Relaxed structures from a DFT study of gaseous PMe2(OtBu); name: (tert-butoxy)dimethylphosphine

They can include metastable forms and fragments. An ion may have rearranged or come apart. Learned potentials proposed many of the starting structures.

The neutral form of PMe2(OtBu) (6 C, 15 H, 1 O and 1 P atoms, singlet), relaxed in ωB97X-D3(BJ):
23
pbc="F F F"
P -0.889 -1.084 -0.672
C -2.622 -1.046 -0.088
H -3.199 -1.828 -0.605
H -3.084 -0.064 -0.278
H -2.65 -1.253 0.992
C -1.163 -0.535 -2.398
H -1.734 0.406 -2.431
H -0.192 -0.384 -2.895
H -1.711 -1.317 -2.948
C 2.008 0.111 -0.365
C 0.899 0.449 0.634
C 0.946 -0.482 1.847
C 0.995 1.91 1.071
O -0.391 0.349 -0.013
H 2.999 0.244 0.098
H 1.925 -0.934 -0.702
H 1.943 0.772 -1.244
H 0.851 -1.533 1.535
H 0.123 -0.244 2.538
H 1.899 -0.366 2.386
H 1.951 2.1 1.582
H 0.924 2.574 0.196
H 0.172 2.155 1.759

The cation of PMe2(OtBu) (6 C, 15 H, 1 O and 1 P atoms, charge +1, doublet), relaxed in ωB97X-D3(BJ):
23
pbc="F F F"
P -1.074 -1.015 -0.61
C -2.625 -1.621 0.036
H -3.139 -2.202 -0.744
H -3.247 -0.761 0.335
H -2.433 -2.258 0.91
C -1.336 0.001 -2.067
H -1.891 0.907 -1.773
H -0.382 0.281 -2.534
H -1.931 -0.584 -2.785
C 1.943 -0.415 -0.271
C 0.993 0.371 0.621
C 1.374 0.278 2.09
C 0.793 1.808 0.166
O -0.366 -0.295 0.568
H 2.951 0.019 -0.192
H 2.002 -1.468 0.042
H 1.652 -0.365 -1.333
H 1.452 -0.771 2.41
H 0.633 0.792 2.718
H 2.351 0.761 2.241
H 1.737 2.358 0.295
H 0.516 1.872 -0.896
H 0.024 2.307 0.772

The neutral form of PMe(OtBu) (5 C, 12 H, 1 O and 1 P atoms, doublet), relaxed in ωB97X-D3(BJ):
19
pbc="F F F"
P -0.091 0.302 -1.983
C 1.096 -0.648 -2.995
H 0.945 -1.731 -2.862
H 0.942 -0.393 -4.055
H 2.133 -0.403 -2.715
C -0.024 1.621 0.894
C -0.218 0.116 0.705
C -1.701 -0.256 0.69
C 0.525 -0.666 1.787
O 0.404 -0.304 -0.537
H -0.417 1.936 1.874
H -0.551 2.19 0.113
H 1.046 1.876 0.847
H -1.822 -1.333 0.498
H -2.242 0.299 -0.092
H -2.163 -0.02 1.662
H 0.413 -1.747 1.62
H 0.128 -0.419 2.783
H 1.598 -0.421 1.764

The cation of PMe(OtBu) (5 C, 12 H, 1 O and 1 P atoms, charge +1, singlet), relaxed in ωB97X-D3(BJ):
19
pbc="F F F"
P -0.236 -0.654 -1.855
C 1.13 -0.712 -2.995
H 1.3 -1.782 -3.231
H 0.804 -0.246 -3.943
H 2.05 -0.249 -2.612
C -0.023 1.682 0.97
C -0.247 0.195 0.759
C -1.714 -0.182 0.673
C 0.537 -0.672 1.729
O 0.43 -0.08 -0.595
H -0.417 1.96 1.959
H -0.552 2.279 0.212
H 1.048 1.927 0.944
H -1.856 -1.253 0.459
H -2.253 0.416 -0.08
H -2.178 0.023 1.649
H 0.404 -1.742 1.508
H 0.165 -0.485 2.747
H 1.608 -0.425 1.702

The anion of PMe(OtBu) (5 C, 12 H, 1 O and 1 P atoms, charge -1, singlet), relaxed in ωB97X-D3(BJ):
19
pbc="F F F"
P 1.359 -0.228 1.778
C 2.502 -1.311 0.762
H 3.205 -0.717 0.149
H 3.104 -1.891 1.487
H 1.998 -2.036 0.094
C -0.569 -0.931 -0.698
C -0.517 0.49 -0.121
C -1.645 0.677 0.904
C -0.659 1.519 -1.249
O 0.742 0.76 0.48
H -0.38 -1.648 0.118
H 0.212 -1.058 -1.465
H -1.554 -1.142 -1.153
H -2.637 0.489 0.456
H -1.623 1.706 1.3
H -1.482 -0.02 1.741
H -0.596 2.538 -0.834
H 0.162 1.395 -1.973
H -1.622 1.409 -1.779
